Relaxed structures from a DFT study of these cases:
- the reaction Ru* + Hacac(g) → Ru(acac)* + 0.5 H2(g) at the added Ru atom (originally bonded to 3 Ru) on Ru(0001) with an adatom
- the reaction Ru* + Hacac(g) → Ru(acac)(g) + 0.5 H2(g) at the added Ru atom (originally bonded to 3 Ru) on Ru(0001) with an adatom
- the reaction Ru(acac)* → Ru(acac)(g) at the added Ru atom (originally bonded to 3 Ru) on Ru(0001) with an adatom
- the etch reaction Ru(s) + Hacac(g) → Ru(acac)(g) + 0.5 H2(g) of bulk Ru (P63/mmc)
- the added Ru atom (originally bonded to 3 Ru) carrying 1 acac on Ru(0001) with an adatom

They can include metastable forms and reference structures, such as a clean host or a free molecule. Learned potentials proposed many of the starting structures, and made any amorphous part.

A slab (C5H7O2Ru76), relaxed in r2SCAN+rVV10 with the first 25 atoms held:
90
Lattice="13.485 0 0 6.7425 11.6784 0 0 0 25" pbc="T T F"
Ru 0 0 6
Ru 2.697 0 6
Ru 5.394 0 6
Ru 8.091 0 6
Ru 10.788 0 6
Ru 1.349 2.336 6
Ru 4.045 2.336 6
Ru 6.742 2.336 6
Ru 9.44 2.336 6
Ru 12.137 2.336 6
Ru 2.697 4.671 6
Ru 5.394 4.671 6
Ru 8.091 4.671 6
Ru 10.788 4.671 6
Ru 13.485 4.671 6
Ru 4.045 7.007 6
Ru 6.742 7.007 6
Ru 9.44 7.007 6
Ru 12.137 7.007 6
Ru 14.834 7.007 6
Ru 5.394 9.343 6
Ru 8.091 9.343 6
Ru 10.788 9.343 6
Ru 13.485 9.343 6
Ru 16.182 9.343 6
Ru 2.697 1.56 8.048
Ru 5.392 1.558 8.049
Ru 10.785 1.553 8.047
Ru 13.484 1.555 8.049
Ru 4.043 3.892 8.049
Ru 9.436 3.881 8.032
Ru 16.183 6.231 8.049
Ru 6.743 8.564 8.042
Ru 12.145 8.573 8.032
Ru 14.835 8.569 8.047
Ru 8.092 1.555 8.051
Ru 6.738 3.892 8.057
Ru 12.137 3.883 8.052
Ru 14.826 3.897 8.052
Ru 5.395 6.229 8.054
Ru 8.095 6.237 8.067
Ru 10.788 6.229 8.073
Ru 13.493 6.232 8.052
Ru 9.434 8.556 8.067
Ru 17.53 8.564 8.05
Ru 8.091 10.899 8.054
Ru 10.787 10.904 8.057
Ru 13.487 10.9 8.051
Ru 16.183 10.899 8.05
Ru 18.879 10.9 8.05
Ru 2.692 0.005 10.104
Ru 5.398 0.002 10.104
Ru 8.093 -0.001 10.104
Ru 4.04 2.339 10.104
Ru 6.743 2.331 10.104
Ru 9.429 2.334 10.103
Ru 12.14 2.323 10.105
Ru 14.825 2.343 10.101
Ru 10.783 4.53 10.139
Ru 8.061 4.646 10.098
Ru 5.387 4.674 10.105
Ru 13.486 4.67 10.137
Ru 16.172 4.675 10.101
Ru 4.052 7.01 10.105
Ru 6.719 6.999 10.099
Ru 14.846 7.01 10.105
Ru 12.256 7.081 10.139
Ru 16.19 9.345 10.101
Ru 18.868 9.349 10.1
Ru 8.086 9.368 10.099
Ru 10.795 9.381 10.097
Ru 13.481 9.352 10.103
Ru 6.743 11.672 10.105
Ru 17.532 11.67 10.101
Ru 9.356 7.055 10.18
Ru 11.078 6.062 11.899
O 9.426 7.019 12.469
H 7.831 9 13.147
H 6.939 7.491 13.185
C 9.001 7.305 13.657
C 7.72 8.061 13.7
O 11.558 5.81 13.831
H 7.406 8.273 14.72
C 10.9 6.225 14.847
C 9.69 6.935 14.806
H 9.252 7.221 15.751
H 11.658 4.817 16.243
C 11.527 5.898 16.167
H 12.524 6.342 16.207
H 10.935 6.255 17.006

A slab (C5H7O2Ru76, net moment 0.9 μB), relaxed in r2SCAN+rVV10 with the first 25 atoms held:
90
Lattice="13.485 0 0 6.7425 11.6784 0 0 0 25" pbc="T T F"
Ru 0 0 6
Ru 2.697 0 6
Ru 5.394 0 6
Ru 8.091 0 6
Ru 10.788 0 6
Ru 1.349 2.336 6
Ru 4.045 2.336 6
Ru 6.742 2.336 6
Ru 9.44 2.336 6
Ru 12.137 2.336 6
Ru 2.697 4.671 6
Ru 5.394 4.671 6
Ru 8.091 4.671 6
Ru 10.788 4.671 6
Ru 13.485 4.671 6
Ru 4.045 7.007 6
Ru 6.742 7.007 6
Ru 9.44 7.007 6
Ru 12.137 7.007 6
Ru 14.834 7.007 6
Ru 5.394 9.343 6
Ru 8.091 9.343 6
Ru 10.788 9.343 6
Ru 13.485 9.343 6
Ru 16.182 9.343 6
Ru 2.698 1.558 8.048
Ru 13.483 1.554 8.048
Ru 12.144 3.881 8.044
Ru 10.789 6.229 8.045
Ru 13.487 6.232 8.05
Ru 9.433 8.577 8.045
Ru 12.141 8.564 8.049
Ru 14.831 8.563 8.048
Ru 8.088 10.899 8.048
Ru 18.877 10.899 8.05
Ru 5.395 1.558 8.053
Ru 8.09 1.556 8.05
Ru 10.788 1.555 8.05
Ru 4.046 3.893 8.053
Ru 6.743 3.893 8.064
Ru 9.431 3.88 8.052
Ru 14.834 3.893 8.057
Ru 5.393 6.228 8.05
Ru 8.076 6.228 8.053
Ru 16.178 6.229 8.052
Ru 6.741 8.565 8.05
Ru 17.528 8.563 8.051
Ru 10.788 10.901 8.057
Ru 13.484 10.896 8.052
Ru 16.18 10.898 8.051
Ru 2.692 -0.001 10.103
Ru 5.396 0.002 10.106
Ru 1.346 2.332 10.103
Ru 4.043 2.334 10.103
Ru 6.74 2.319 10.104
Ru 9.446 2.312 10.102
Ru 12.145 2.33 10.103
Ru 10.807 4.552 10.114
Ru 2.699 4.672 10.106
Ru 5.378 4.678 10.104
Ru 13.504 4.66 10.112
Ru 6.725 7.024 10.102
Ru 14.83 7.006 10.106
Ru 17.524 7.008 10.106
Ru 9.346 7.083 10.114
Ru 13.482 9.34 10.106
Ru 16.185 9.344 10.1
Ru 18.872 9.343 10.101
Ru 8.091 9.352 10.103
Ru 10.788 9.365 10.112
Ru 14.831 11.672 10.106
Ru 17.528 11.672 10.101
Ru 20.224 11.676 10.104
Ru 8.085 4.668 10.161
Ru 12.204 7.046 10.165
Ru 10.686 6.168 11.858
O 8.653 4.995 12.27
H 6.99 3.015 12.894
H 6.111 4.534 12.899
C 6.872 3.959 13.441
C 8.162 4.705 13.414
O 10.755 6.196 13.847
H 6.526 3.755 14.452
C 8.79 5.061 14.618
C 9.992 5.75 14.779
H 8.285 4.765 15.526
C 10.506 6.027 16.16
H 11.476 5.541 16.282
H 10.672 7.1 16.271
H 9.826 5.679 16.933

A slab (C5H7O2Ru76), relaxed in r2SCAN+rVV10 with the first 25 atoms held:
90
Lattice="13.485 0 0 6.7425 11.6784 0 0 0 25" pbc="T T F"
Ru 0 0 6
Ru 2.697 0 6
Ru 5.394 0 6
Ru 8.091 0 6
Ru 10.788 0 6
Ru 1.349 2.336 6
Ru 4.045 2.336 6
Ru 6.742 2.336 6
Ru 9.44 2.336 6
Ru 12.137 2.336 6
Ru 2.697 4.671 6
Ru 5.394 4.671 6
Ru 8.091 4.671 6
Ru 10.788 4.671 6
Ru 13.485 4.671 6
Ru 4.045 7.007 6
Ru 6.742 7.007 6
Ru 9.44 7.007 6
Ru 12.137 7.007 6
Ru 14.834 7.007 6
Ru 5.394 9.343 6
Ru 8.091 9.343 6
Ru 10.788 9.343 6
Ru 13.485 9.343 6
Ru 16.182 9.343 6
Ru 2.699 1.555 8.048
Ru 5.392 1.555 8.048
Ru 10.788 1.558 8.042
Ru 4.046 3.89 8.049
Ru 8.079 6.232 8.032
Ru 13.497 6.232 8.032
Ru 6.738 8.563 8.047
Ru 14.838 8.563 8.047
Ru 8.088 10.9 8.049
Ru 13.488 10.9 8.049
Ru 8.091 1.558 8.053
Ru 13.484 1.558 8.053
Ru 6.739 3.889 8.057
Ru 9.449 3.892 8.067
Ru 12.127 3.892 8.067
Ru 14.837 3.889 8.057
Ru 5.392 6.23 8.051
Ru 10.788 6.227 8.072
Ru 16.184 6.23 8.051
Ru 9.432 8.569 8.052
Ru 12.144 8.569 8.052
Ru 17.531 8.565 8.05
Ru 10.788 10.891 8.052
Ru 16.182 10.9 8.05
Ru 18.879 10.9 8.05
Ru 8.096 0.004 10.104
Ru 13.48 0.004 10.104
Ru 1.35 2.329 10.104
Ru 4.045 2.329 10.104
Ru 6.741 2.329 10.104
Ru 9.421 2.32 10.099
Ru 12.155 2.32 10.1
Ru 2.701 4.674 10.104
Ru 5.39 4.674 10.104
Ru 8.054 4.659 10.097
Ru 13.522 4.659 10.097
Ru 4.045 7.009 10.104
Ru 6.736 6.999 10.103
Ru 14.84 6.999 10.103
Ru 9.315 7.073 10.138
Ru 12.26 7.073 10.139
Ru 10.788 9.345 10.137
Ru 16.188 9.348 10.101
Ru 18.873 9.348 10.101
Ru 8.082 9.352 10.105
Ru 13.494 9.352 10.104
Ru 9.441 11.667 10.101
Ru 12.135 11.667 10.101
Ru 17.531 11.667 10.1
Ru 10.788 4.575 10.179
Ru 10.787 6.563 11.9
O 10.79 4.654 12.478
H 9.925 2.275 13.194
H 11.678 2.28 13.18
C 10.805 2.663 13.72
C 10.8 4.15 13.669
O 10.797 7.112 13.828
H 10.814 2.29 14.742
C 10.807 4.937 14.815
C 10.805 6.34 14.849
H 10.813 4.419 15.763
C 10.808 7.055 16.164
H 9.921 7.688 16.228
H 11.675 7.717 16.209
H 10.828 6.37 17.008

A slab (C5H7O2Ru76), relaxed in r2SCAN+rVV10 with the first 25 atoms held:
90
Lattice="13.485 0 0 6.7425 11.6784 0 0 0 25" pbc="T T F"
Ru 0 0 6
Ru 2.697 0 6
Ru 5.394 0 6
Ru 8.091 0 6
Ru 10.788 0 6
Ru 1.349 2.336 6
Ru 4.045 2.336 6
Ru 6.742 2.336 6
Ru 9.44 2.336 6
Ru 12.137 2.336 6
Ru 2.697 4.671 6
Ru 5.394 4.671 6
Ru 8.091 4.671 6
Ru 10.788 4.671 6
Ru 13.485 4.671 6
Ru 4.045 7.007 6
Ru 6.742 7.007 6
Ru 9.44 7.007 6
Ru 12.137 7.007 6
Ru 14.834 7.007 6
Ru 5.394 9.343 6
Ru 8.091 9.343 6
Ru 10.788 9.343 6
Ru 13.485 9.343 6
Ru 16.182 9.343 6
Ru 5.394 1.555 8.049
Ru 9.428 3.896 8.032
Ru 14.846 3.896 8.032
Ru 8.087 6.228 8.047
Ru 16.187 6.227 8.047
Ru 9.437 8.564 8.049
Ru 14.836 8.564 8.049
Ru 10.79 10.898 8.048
Ru 13.483 10.898 8.048
Ru 18.879 10.9 8.042
Ru 2.7 1.553 8.057
Ru 8.088 1.553 8.057
Ru 10.798 1.556 8.067
Ru 13.476 1.556 8.067
Ru 4.047 3.894 8.051
Ru 6.741 3.894 8.051
Ru 12.137 3.892 8.072
Ru 5.394 6.229 8.05
Ru 10.781 6.234 8.052
Ru 13.493 6.233 8.052
Ru 6.743 8.564 8.05
Ru 12.137 8.555 8.052
Ru 17.531 8.564 8.05
Ru 8.09 10.9 8.053
Ru 16.182 10.9 8.053
Ru 1.385 2.323 10.097
Ru 4.049 2.338 10.104
Ru 6.739 2.338 10.104
Ru 9.403 2.323 10.097
Ru 2.704 4.664 10.104
Ru 5.394 4.673 10.104
Ru 8.084 4.664 10.104
Ru 10.664 4.738 10.138
Ru 13.609 4.738 10.139
Ru 4.052 7.013 10.1
Ru 6.736 7.013 10.1
Ru 9.43 7.017 10.105
Ru 12.136 7.008 10.137
Ru 14.843 7.017 10.104
Ru 5.394 9.33 10.1
Ru 8.086 9.347 10.104
Ru 10.79 9.332 10.101
Ru 13.483 9.332 10.101
Ru 16.187 9.347 10.104
Ru 6.761 11.662 10.099
Ru 9.441 11.671 10.104
Ru 12.136 11.672 10.104
Ru 14.832 11.671 10.104
Ru 17.512 11.662 10.099
Ru 12.136 2.239 10.18
Ru 12.136 4.229 11.899
O 12.138 2.319 12.467
H 18.005 11.615 13.161
H 19.759 11.617 13.165
C 12.138 0.32 13.698
C 12.136 1.807 13.656
O 12.135 4.769 13.83
H 18.879 11.62 14.718
C 12.134 2.588 14.805
C 12.132 3.991 14.846
H 12.132 2.065 15.75
C 12.12 4.698 16.166
H 11.212 5.301 16.239
H 12.964 5.388 16.211
H 12.164 4.008 17.005

A molecule (C5H7O2Ru, net moment 1 μB), relaxed in r2SCAN+rVV10:
15
C5H7O2Ru
Ru 2.604 0.374 1.037
O 1.659 -1.257 0.694
C 0.462 -1.209 0.211
C -0.165 -2.552 -0.013
C -0.237 -0.034 -0.096
C 0.169 1.299 0.041
C -0.746 2.421 -0.35
O 1.315 1.685 0.495
H -1.168 -2.465 -0.422
H -0.212 -3.102 0.93
H 0.45 -3.14 -0.697
H -1.233 -0.177 -0.494
H -0.929 3.069 0.509
H -1.697 2.053 -0.726
H -0.273 3.035 -1.12

A molecule (C5H7O2Ru, net moment 3 μB), relaxed in r2SCAN+rVV10:
15
C5H7O2Ru
Ru -2.742 -0.844 0.732
O -0.926 -1.34 1.557
C 0.127 -0.825 1.039
C 1.408 -1.245 1.708
C 0.194 0.06 -0.052
C -0.82 0.612 -0.854
C -0.432 1.545 -1.969
O -2.083 0.414 -0.753
H 1.497 -2.332 1.668
H 1.372 -0.968 2.764
H 2.287 -0.796 1.25
H 1.196 0.368 -0.32
H 0.643 1.697 -2.033
H -0.923 2.509 -1.82
H -0.797 1.146 -2.917
